Relaxed structures from a DFT study of the I2 stacking fault on (0001) in a random hcp Ti0.833Al0.167 alloy

They can include metastable forms and reference structures, such as a clean host or a free molecule. Learned potentials proposed many of the starting structures, and made any amorphous part.

The alloy (Al12Ti60), relaxed in r2SCAN:
72
Lattice="8.7089 -5.0281 0 0 10.0562 0 1.4515 0.838 13.9865" pbc="T T T"
Al 1.507 0.815 1.145
Ti 5.763 3.348 1.145
Ti 1.356 5.868 1.112
Ti 2.925 8.437 1.104
Ti 5.855 -1.773 1.161
Ti 8.714 -1.726 1.168
Ti 4.468 0.774 1.151
Ti 7.23 0.898 1.185
Ti 2.822 3.378 1.162
Ti 8.737 3.433 1.171
Al 7.218 5.809 1.171
Ti 4.266 5.86 1.193
Ti 8.751 -3.499 3.441
Ti 4.451 -0.963 3.464
Ti 7.246 -0.772 3.486
Ti 2.913 1.68 3.457
Al 5.768 1.684 3.48
Ti 8.636 1.752 3.487
Ti 1.452 4.217 3.491
Al 4.319 4.172 3.475
Ti 7.24 4.181 3.48
Ti 2.823 6.695 3.45
Ti 5.928 6.675 3.517
Ti 1.6 9.217 3.472
Ti 4.348 5.848 5.742
Ti 8.679 -1.762 5.77
Al 5.855 -1.664 5.803
Ti 1.489 0.79 5.784
Ti 4.392 0.84 5.799
Ti 7.232 0.952 5.822
Ti 5.739 3.402 5.766
Ti 1.326 5.795 5.786
Al 7.301 5.825 5.79
Ti 3.01 8.37 5.785
Ti 8.83 3.342 5.852
Ti 2.852 3.366 5.872
Ti 2.877 6.706 8.033
Ti 8.674 -3.406 8.147
Ti 4.396 -0.795 8.112
Ti 7.296 -0.81 8.138
Ti 5.805 1.743 8.064
Al 8.73 1.685 8.13
Ti 4.279 4.196 8.149
Ti 7.228 4.18 8.111
Ti 5.797 6.702 8.095
Al 1.494 9.211 8.135
Ti 2.906 1.669 8.205
Ti 1.402 4.163 8.183
Ti 5.897 -1.714 10.429
Ti 7.302 0.873 10.445
Al 8.715 3.366 10.421
Ti 4.306 5.88 10.441
Ti 2.982 8.386 10.41
Ti 8.764 -1.709 10.505
Ti 1.462 0.819 10.484
Ti 4.391 0.851 10.493
Al 2.882 3.338 10.518
Ti 5.739 3.349 10.473
Ti 7.206 5.809 10.476
Ti 1.45 5.861 10.454
Ti 1.441 7.618 12.724
Ti 7.25 -2.549 12.828
Al 2.927 0.019 12.784
Ti 5.866 0.021 12.756
Ti 1.442 2.501 12.838
Ti 7.237 2.59 12.763
Ti 2.853 5.069 12.762
Al 8.658 5.059 12.814
Ti 4.323 7.61 12.769
Ti 8.698 0.045 12.877
Ti 4.344 2.507 12.854
Ti 5.715 5.073 12.886

The alloy (Al12Ti60), relaxed in r2SCAN:
72
Lattice="8.7156 -5.0319 0 0 10.0639 0 -1.4526 -0.8387 13.9771" pbc="T T T"
Ti 7.32 -2.577 1.137
Ti 1.52 2.453 1.13
Ti 7.224 2.553 1.148
Ti -0.018 4.996 1.148
Al 2.88 5.048 1.139
Al 1.429 7.52 1.145
Ti 4.354 -2.53 1.17
Ti 2.928 -0.076 1.185
Ti 0.026 -0.041 1.236
Ti 5.854 0.028 1.211
Ti 4.324 2.575 1.182
Ti 5.74 5.086 1.157
Ti 5.918 -1.685 3.442
Ti 7.255 -4.202 3.501
Ti 2.909 -1.683 3.5
Ti 1.559 0.843 3.537
Ti 4.37 0.839 3.483
Al 7.263 0.829 3.483
Ti 0.014 3.295 3.465
Ti 5.827 3.345 3.489
Ti 2.871 3.459 3.479
Al 1.479 5.893 3.47
Ti 4.388 5.928 3.541
Ti 0.004 8.275 3.522
Ti 7.337 -2.467 5.831
Ti -0.01 -0.022 5.822
Al 2.942 -0.045 5.815
Al 5.883 -0.036 5.791
Ti 1.524 2.502 5.823
Ti 4.331 2.484 5.828
Ti 7.169 2.482 5.833
Ti 5.767 4.992 5.829
Ti 0.079 5.057 5.806
Ti 2.915 5.135 5.818
Ti 1.461 7.605 5.798
Ti 4.441 -2.459 5.851
Ti 7.187 -4.129 8.108
Al 5.824 -1.667 8.144
Ti 4.359 0.767 8.121
Ti 7.314 0.795 8.097
Ti 1.485 0.862 8.071
Ti 0.032 3.362 8.117
Ti 2.994 3.369 8.136
Ti 1.495 5.927 8.145
Ti -0.061 8.402 8.143
Ti 2.815 -1.643 8.173
Ti 5.818 3.318 8.166
Al 4.349 5.882 8.154
Ti 4.323 -2.477 10.429
Ti 2.806 0.038 10.42
Ti 5.805 -0.037 10.397
Ti -0.071 0.067 10.414
Ti 1.428 2.569 10.446
Ti 5.782 4.918 10.448
Ti 7.192 -2.465 10.487
Ti 4.364 2.474 10.511
Ti 7.291 2.458 10.508
Al 0.003 5.018 10.48
Al 2.905 5.032 10.46
Ti 1.419 7.59 10.519
Ti 1.455 0.801 12.735
Ti 4.351 5.878 12.694
Ti 7.219 -4.178 12.789
Al 2.906 -1.678 12.805
Al 5.791 -1.676 12.802
Ti 4.357 0.844 12.806
Ti 7.221 0.808 12.795
Ti -0.03 3.309 12.816
Ti 2.897 3.376 12.808
Ti 5.791 3.388 12.846
Ti 1.42 5.849 12.8
Ti -0.044 8.413 12.825

The alloy (Al12Ti60), relaxed in r2SCAN:
72
Lattice="8.7156 -5.0319 0 0 10.0639 0 0 -1.6773 13.9743" pbc="T T T"
Ti 5.773 -1.721 1.122
Ti 8.641 -1.672 1.128
Ti 5.886 3.266 1.11
Ti 2.979 3.363 1.076
Al 4.407 5.84 1.114
Ti 1.523 5.899 1.129
Ti 7.226 -4.23 1.165
Al 2.905 -1.662 1.16
Ti 4.324 0.824 1.178
Ti 7.357 0.812 1.182
Ti 1.422 0.924 1.158
Ti 0.104 8.421 1.159
Ti 4.31 -2.559 3.449
Ti 8.69 -4.985 3.539
Ti 7.33 -2.486 3.493
Ti 2.895 -0.096 3.5
Ti 5.811 -0.01 3.498
Ti 1.523 2.493 3.452
Ti 4.36 2.496 3.474
Ti 7.24 2.534 3.466
Al 0.007 5.018 3.48
Al 2.915 5.028 3.458
Ti 5.802 5.077 3.526
Ti 1.341 7.508 3.548
Ti 5.843 -3.293 5.838
Ti 1.396 -0.863 5.845
Al 4.351 -0.888 5.784
Al 7.29 -0.867 5.806
Ti 2.945 1.632 5.806
Ti 8.568 1.641 5.848
Ti 0.051 1.729 5.845
Ti 5.756 1.66 5.848
Ti 1.497 4.215 5.849
Ti 7.189 4.153 5.81
Ti 4.325 4.267 5.818
Ti 2.886 6.76 5.793
Ti 8.622 -4.966 8.144
Ti 5.786 -0.078 8.139
Ti 2.935 0.03 8.092
Ti 1.472 2.511 8.127
Ti 0.023 4.983 8.112
Ti 2.942 5.101 8.144
Ti 4.249 -2.475 8.175
Al 7.258 -2.506 8.159
Ti 4.422 2.541 8.15
Ti 7.262 2.488 8.177
Al 5.79 5.05 8.15
Ti 1.394 7.548 8.16
Ti 7.278 -0.872 10.42
Ti 1.391 -0.76 10.413
Ti 2.898 1.756 10.431
Ti 7.237 4.086 10.444
Ti 5.79 -3.328 10.455
Ti 8.67 -3.284 10.491
Ti 4.262 -0.807 10.452
Ti 5.83 1.636 10.485
Al 1.478 4.181 10.466
Al 4.382 4.209 10.456
Ti 0.061 6.654 10.479
Ti 2.884 6.755 10.537
Ti 2.879 0.066 12.742
Ti 5.867 4.955 12.697
Ti 8.643 -5.015 12.788
Al 4.366 -2.51 12.798
Al 7.233 -2.508 12.792
Ti 5.817 -0.062 12.799
Ti 7.368 2.445 12.794
Ti 1.401 2.526 12.821
Ti 4.442 2.553 12.807
Ti 0.051 4.979 12.786
Ti 2.988 5.03 12.783
Ti 1.517 7.625 12.805

The alloy (Al12Ti60), relaxed in r2SCAN:
72
Lattice="8.7156 -5.0319 0 0 10.0639 0 1.4526 -0.8387 13.9642" pbc="T T T"
Al 2.949 -1.679 1.141
Ti 5.814 -1.563 1.146
Ti 4.157 0.807 1.116
Ti 8.693 3.297 1.11
Ti 2.869 3.379 1.113
Ti 5.787 3.397 1.111
Ti 1.519 5.926 1.118
Al 4.39 5.935 1.131
Ti 8.581 -1.758 1.157
Ti 7.419 0.794 1.189
Ti 1.393 0.896 1.156
Ti 7.246 5.781 1.181
Ti 5.739 1.669 3.317
Ti 1.416 4.193 3.449
Ti 5.924 -3.404 3.512
Ti 8.725 -3.447 3.538
Ti 7.244 -0.881 3.511
Ti 4.356 -0.774 3.48
Al 8.724 1.648 3.472
Ti 2.861 1.783 3.478
Ti 7.314 4.057 3.508
Ti 4.353 4.252 3.457
Al 2.97 6.722 3.461
Ti 1.488 9.193 3.451
Ti 4.351 -2.465 5.736
Ti 4.453 2.5 5.725
Al 5.786 -0.013 5.796
Al 8.77 -0.015 5.81
Ti 7.298 2.434 5.83
Ti 1.497 2.632 5.829
Ti 8.731 5.001 5.846
Ti 1.454 7.53 5.784
Ti 7.26 -2.485 5.883
Ti 2.864 0.086 5.859
Ti 3.056 5.025 5.857
Ti 5.904 5.012 5.881
Ti 7.25 0.717 8.125
Ti 4.407 0.895 8.111
Ti 2.979 3.343 8.114
Ti 8.729 3.295 8.146
Ti 1.481 5.813 8.105
Ti 2.828 8.368 8.106
Al 8.725 -1.674 8.163
Ti 5.675 -1.64 8.191
Ti 1.371 0.914 8.17
Ti 5.891 3.345 8.154
Al 7.257 5.868 8.169
Ti 4.412 5.952 8.155
Ti 8.695 -0.026 10.44
Ti 2.838 0.056 10.431
Ti 4.311 -2.455 10.532
Ti 7.239 -2.507 10.453
Ti 5.733 0.05 10.465
Ti 7.272 2.456 10.516
Ti 1.409 2.605 10.497
Ti 4.331 2.605 10.462
Ti 8.665 4.919 10.458
Al 2.915 5.02 10.456
Al 5.829 5.047 10.47
Ti 1.511 7.506 10.469
Ti 1.355 0.849 12.75
Ti 4.297 0.887 12.734
Ti 7.297 5.791 12.743
Al 5.805 -1.675 12.782
Al 8.675 -1.663 12.779
Ti 2.947 -1.607 12.824
Ti 7.246 0.769 12.839
Ti 8.781 3.285 12.78
Ti 2.823 3.368 12.808
Ti 5.826 3.399 12.807
Ti 1.49 5.821 12.76
Ti 4.406 5.86 12.781

The alloy (Al12Ti60), relaxed in r2SCAN:
72
Lattice="8.7156 -5.0319 0 0 10.0639 0 -1.4526 0.8387 13.9767" pbc="T T T"
Al 2.957 -1.694 1.147
Ti 5.83 -1.635 1.117
Ti -0.083 3.314 1.07
Ti 2.891 3.376 1.101
Ti 5.767 3.362 1.144
Ti 7.214 5.798 1.146
Ti 1.512 5.904 1.14
Al 4.381 5.926 1.114
Ti -0.011 8.325 1.118
Ti 4.243 0.795 1.175
Ti 7.374 0.815 1.19
Ti 1.417 0.87 1.157
Ti 7.377 -0.834 3.445
Ti 1.465 4.13 3.412
Ti 7.289 4.185 3.449
Ti 4.289 4.314 3.419
Ti 1.473 9.143 3.442
Ti 5.866 -3.304 3.511
Ti 4.369 -0.824 3.496
Ti 0.018 1.654 3.453
Ti 2.99 1.705 3.502
Ti 5.813 1.666 3.46
Al 0.015 6.716 3.484
Al 2.936 6.743 3.485
Ti 5.774 3.455 5.741
Ti 7.318 -4.19 5.781
Ti 2.932 -1.659 5.786
Ti 5.909 -1.618 5.79
Ti 1.525 0.785 5.778
Al 4.397 0.859 5.828
Al 7.277 0.883 5.771
Ti 0.059 3.325 5.756
Ti 2.973 3.317 5.834
Ti 1.444 5.836 5.781
Ti 4.361 5.976 5.784
Ti -0.026 8.37 5.831
Ti 0.044 0.032 8.125
Al 5.789 0.015 8.149
Ti 1.361 2.606 8.139
Ti -0.108 5.037 8.071
Ti 2.913 5.017 8.106
Ti 5.83 4.956 8.09
Al 4.361 7.539 8.143
Ti 1.515 7.587 8.145
Ti 7.187 -2.523 8.172
Ti 2.913 0.065 8.173
Ti 4.308 2.544 8.205
Ti 7.33 2.534 8.165
Ti 5.769 1.611 10.431
Ti 4.322 -0.853 10.471
Ti 1.406 -0.784 10.545
Ti 7.203 -0.781 10.479
Ti -0.079 1.72 10.464
Ti 2.786 1.717 10.491
Ti 4.383 4.12 10.532
Ti 7.311 4.165 10.455
Ti 1.41 4.26 10.454
Ti 5.752 6.567 10.481
Al 0.013 6.689 10.453
Al 2.91 6.7 10.465
Ti 4.382 7.464 12.739
Ti 7.167 -2.517 12.784
Ti 0.029 0.044 12.85
Al 2.892 -0.011 12.807
Al 5.759 0.004 12.769
Ti 7.289 2.442 12.789
Ti 1.405 2.542 12.793
Ti 5.872 4.939 12.805
Ti -0.069 5.032 12.8
Ti 2.948 5.055 12.806
Ti 1.494 7.517 12.793
Ti 4.334 2.435 12.862

The alloy (Al12Ti60), relaxed in r2SCAN:
72
Lattice="8.7156 -5.0319 0 0 10.0639 0 0 1.6773 13.9731" pbc="T T T"
Ti 8.613 -1.729 1.081
Ti 5.815 -1.625 1.124
Ti 8.699 3.305 1.132
Ti 2.909 3.374 1.146
Ti 5.782 3.369 1.148
Al 4.386 5.935 1.136
Al 2.946 8.386 1.144
Ti 4.236 0.808 1.162
Ti 7.378 0.812 1.2
Ti 1.429 0.89 1.196
Ti 7.229 5.791 1.157
Ti 1.517 5.91 1.159
Ti 4.359 -0.841 3.449
Ti 5.812 1.647 3.439
Ti 1.464 4.15 3.412
Ti 4.313 4.315 3.439
Ti 1.449 9.125 3.444
Ti 7.361 -0.854 3.458
Ti 0.015 1.652 3.468
Ti 2.986 1.691 3.528
Ti 7.28 4.142 3.455
Al 0.01 6.703 3.493
Al 2.943 6.748 3.47
Ti 5.854 6.781 3.508
Ti 5.916 -1.627 5.817
Ti 1.457 0.765 5.781
Al 4.401 0.801 5.798
Al 7.332 0.824 5.779
Ti 2.948 3.336 5.807
Ti 5.778 3.339 5.758
Ti 8.623 3.349 5.827
Ti 0.11 3.407 5.754
Ti 7.225 5.827 5.755
Ti 1.558 5.866 5.784
Ti 4.387 5.999 5.8
Ti 2.894 8.439 5.797
Ti 8.678 -3.323 8.058
Ti 4.37 -0.837 8.115
Al 7.302 -0.817 8.125
Ti 2.938 1.587 8.113
Ti 5.849 1.652 8.119
Ti 1.475 4.156 8.141
Ti 4.35 4.172 8.112
Ti 0.045 6.704 8.09
Ti 2.917 6.716 8.131
Al 5.793 6.727 8.124
Ti 1.373 9.226 8.139
Ti 7.18 4.295 8.162
Ti 7.269 -2.561 10.442
Ti 8.638 0.011 10.424
Ti 1.426 2.475 10.45
Ti 4.318 2.505 10.421
Ti 2.921 -0.037 10.514
Ti 5.809 0.045 10.465
Ti 7.218 2.603 10.456
Ti 2.83 5.031 10.51
Ti 5.713 5.071 10.479
Al 1.437 7.527 10.469
Al 4.345 7.551 10.473
Ti 0.073 10.024 10.487
Ti 5.817 -1.743 12.738
Ti 8.615 -1.663 12.744
Al 4.336 0.852 12.787
Al 7.206 0.865 12.771
Ti 5.775 3.333 12.811
Ti 2.847 3.391 12.798
Ti 7.306 5.789 12.763
Ti 1.363 5.868 12.841
Ti 4.372 5.919 12.82
Ti 0.045 8.343 12.821
Ti 2.93 8.364 12.826
Ti 1.469 0.902 12.858

The alloy (Al12Ti60), relaxed in r2SCAN:
72
Lattice="8.7156 -5.0319 0 0 10.0639 0 1.4526 0.8387 13.9805" pbc="T T T"
Ti 8.622 -1.707 1.036
Ti 5.794 -1.627 1.141
Ti 8.629 3.289 1.116
Ti 2.853 3.367 1.109
Ti 5.75 3.362 1.13
Al 4.367 5.927 1.121
Al 2.907 8.383 1.144
Ti 4.213 0.814 1.213
Ti 7.338 0.802 1.22
Ti 1.398 0.868 1.225
Ti 7.222 5.804 1.166
Ti 1.489 5.901 1.154
Ti 1.454 4.147 3.427
Ti 4.3 4.296 3.421
Ti 8.717 -3.364 3.508
Ti 7.356 -0.856 3.461
Ti 4.369 -0.841 3.452
Ti 5.82 1.668 3.473
Al 8.725 1.672 3.484
Ti 7.261 4.159 3.453
Al 2.932 6.742 3.451
Ti 5.837 6.777 3.527
Ti 1.438 9.143 3.468
Ti 2.975 1.682 3.551
Ti 5.899 -1.618 5.834
Ti 8.802 -1.624 5.792
Ti 1.457 0.805 5.804
Al 4.407 0.798 5.804
Al 7.337 0.814 5.783
Ti 2.971 3.333 5.784
Ti 5.78 3.331 5.764
Ti 8.632 3.324 5.787
Ti 7.237 5.83 5.782
Ti 1.539 5.885 5.785
Ti 4.385 5.972 5.789
Ti 2.918 8.451 5.758
Ti 8.688 -3.295 8.112
Ti 4.295 -0.8 8.131
Al 7.292 -0.833 8.146
Ti 5.821 1.625 8.145
Ti 8.791 1.64 8.101
Ti 2.985 1.682 8.103
Ti 1.526 4.206 8.088
Ti 4.47 4.217 8.071
Ti 7.286 4.164 8.118
Al 5.844 6.726 8.121
Ti 2.987 6.773 8.085
Ti 1.407 9.228 8.101
Ti 5.776 -1.687 10.435
Ti 8.795 -1.661 10.438
Ti 7.231 0.806 10.425
Ti 1.453 0.861 10.436
Ti 8.682 3.346 10.449
Ti 2.974 3.363 10.4
Al 1.455 5.865 10.443
Al 4.381 5.889 10.446
Ti 7.279 5.872 10.446
Ti 4.339 0.797 10.516
Ti 5.811 3.362 10.477
Ti 2.819 8.364 10.491
Ti 8.687 4.983 12.728
Ti 7.333 -2.48 12.763
Ti 2.855 -0.059 12.833
Al 5.775 -0.009 12.789
Al 8.66 0.005 12.759
Ti 1.433 2.465 12.792
Ti 4.289 2.509 12.834
Ti 10.043 2.452 12.838
Ti 2.867 5.039 12.76
Ti 5.759 5.108 12.774
Ti 4.396 7.566 12.788
Ti 7.159 2.512 12.859
